Relaxed surfaces of Hf2Zr2N3 (C2/m)

Miller indices refer to the conventional cell with roughly a = 10.8 Å, b = 3.3 Å, c = 5.6 Å, beta = 101.9°. A slab's termination, or an adsorbate's site, needn't be the most stable one. Unless it was free, the lattice is the bulk crystal's, which may come from another functional.

A (001) slab (4 Hf, 6 N and 4 Zr atoms), relaxed in r2SCAN:
14
Lattice="3.2466 0 0 1.6233 5.3933 0 0 0 24.3575" pbc="T T F"
Hf 3.247 2.107 7.625
N 1.623 3.473 8.095
Zr 3.247 4.948 8.759
N 3.247 1.125 9.444
Zr 1.623 2.571 10.269
N 3.247 4.108 10.823
Hf 3.247 0.13 11.429
Hf 3.247 3.345 12.928
N 1.623 4.761 13.535
Zr 1.623 0.904 14.088
N 3.247 2.35 14.914
Zr 1.623 3.921 15.598
N 1.623 0.003 16.262
Hf 3.247 1.368 16.733

A (001) slab with H added as an adsorbate (1 H, 8 Hf, 12 N and 8 Zr atoms), relaxed in r2SCAN with the first 16 atoms held:
29
Lattice="1.6233 5.3933 0 -6.4933 0 0 0 0 24.3575" pbc="T T F"
Hf -3.247 2.107 6.375
Hf 0 2.107 6.375
N -4.87 3.473 6.845
N -1.623 3.473 6.845
Zr -3.247 4.948 7.509
Zr 0 4.948 7.509
N -3.247 1.125 8.194
N 0 1.125 8.194
Zr -4.87 2.571 9.019
Zr -1.623 2.571 9.019
N -3.247 4.108 9.573
N 0 4.108 9.573
Hf -3.247 0.13 10.179
Hf 0 0.13 10.179
Hf -3.247 3.345 11.678
Hf 0 3.345 11.678
N -4.87 4.775 12.269
N -1.621 4.765 12.273
Zr -4.861 0.906 12.85
Zr -1.626 0.913 12.858
N -3.253 2.376 13.671
N 0.016 2.372 13.671
Zr -1.618 3.948 14.349
Zr -4.866 3.955 14.31
N -4.865 0.01 15.044
N 0.004 5.379 15.045
Hf -3.216 1.36 15.474
Hf -0.017 1.358 15.469
H -4.866 2.537 16.072

A (001) slab with N added as an adsorbate (8 Hf, 13 N and 8 Zr atoms), relaxed in r2SCAN with the first 16 atoms held:
29
Lattice="1.6233 5.3933 0 -6.4933 0 0 0 0 24.3575" pbc="T T F"
Hf -3.247 2.107 6.375
Hf 0 2.107 6.375
N -4.87 3.473 6.845
N -1.623 3.473 6.845
Zr -3.247 4.948 7.509
Zr 0 4.948 7.509
N -3.247 1.125 8.194
N 0 1.125 8.194
Zr -4.87 2.571 9.019
Zr -1.623 2.571 9.019
N -3.247 4.108 9.573
N 0 4.108 9.573
Hf -3.247 0.13 10.179
Hf 0 0.13 10.179
Hf -3.247 3.345 11.678
Hf 0 3.345 11.678
N -4.869 4.737 12.315
N -1.62 4.757 12.292
Zr -4.875 0.895 12.811
Zr -1.616 0.9 12.835
N -3.258 2.354 13.685
N 0.014 2.36 13.69
Zr -1.61 3.919 14.313
Zr -4.887 3.888 14.462
N -0.007 5.342 15.002
N -3.243 5.367 14.951
Hf -3.307 1.416 15.531
Hf 0.064 1.415 15.538
N -4.87 2.574 16.16

A (001) slab with NZr2 beyond the crystal's formula (10 Hf, 16 N and 12 Zr atoms), relaxed in r2SCAN:
38
Lattice="3.2466 0 0 0 10.7867 0 0 0 29.7705" pbc="T T F"
Hf 0 2.232 7.65
N 1.623 3.593 8.122
Zr 1.623 10.532 8.799
Zr 0 5.054 8.925
N 1.623 6.524 9.39
N 0 1.202 9.465
Zr 0 7.95 10.026
Zr 1.623 2.621 10.289
N 1.623 9.497 10.774
N 0 4.197 10.884
Hf 0 0.094 11.384
Hf 1.623 5.601 11.525
Hf 0 3.351 12.944
Hf 1.623 8.68 12.858
N 0 10.098 13.469
N 1.623 4.741 13.59
Zr 1.623 0.821 14.134
Zr 0 6.233 14.256
N 0 2.317 14.885
N 1.623 7.71 14.885
Zr 0 9.187 15.514
Zr 1.623 3.813 15.637
N 1.623 10.68 16.181
N 0 5.323 16.301
Hf 0 1.283 16.826
Hf 1.623 6.74 16.912
Hf 1.623 9.82 18.246
Hf 0 4.54 18.387
N 0 0.437 18.887
N 1.623 5.923 18.996
Zr 1.623 2.013 19.481
Zr 0 7.47 19.745
N 0 3.432 20.306
N 1.623 8.896 20.381
Zr 0 10.366 20.845
Zr 1.623 4.888 20.972
N 1.623 1.04 21.648
Hf 0 2.402 22.12

A (001) slab with NZr2 beyond the crystal's formula (4 Hf, 7 N and 6 Zr atoms), relaxed in r2SCAN:
17
Lattice="3.2466 0 0 1.6233 5.3933 0 0 0 27.2211" pbc="T T F"
Zr 3.246 5.166 7.654
N 3.246 1.178 8.138
Zr 1.623 2.59 8.827
N 3.246 4.165 9.546
Hf 3.246 0.147 10.195
Hf 3.246 3.317 11.614
N 1.623 4.721 12.256
Zr 1.623 0.825 12.927
N 3.247 2.317 13.611
Zr 1.624 3.809 14.294
N 3.247 5.306 14.965
Hf 3.247 1.317 15.607
Hf 3.247 4.487 17.026
N 3.247 0.469 17.676
Zr 1.623 2.043 18.394
N 3.247 3.456 19.083
Zr 1.624 4.86 19.567
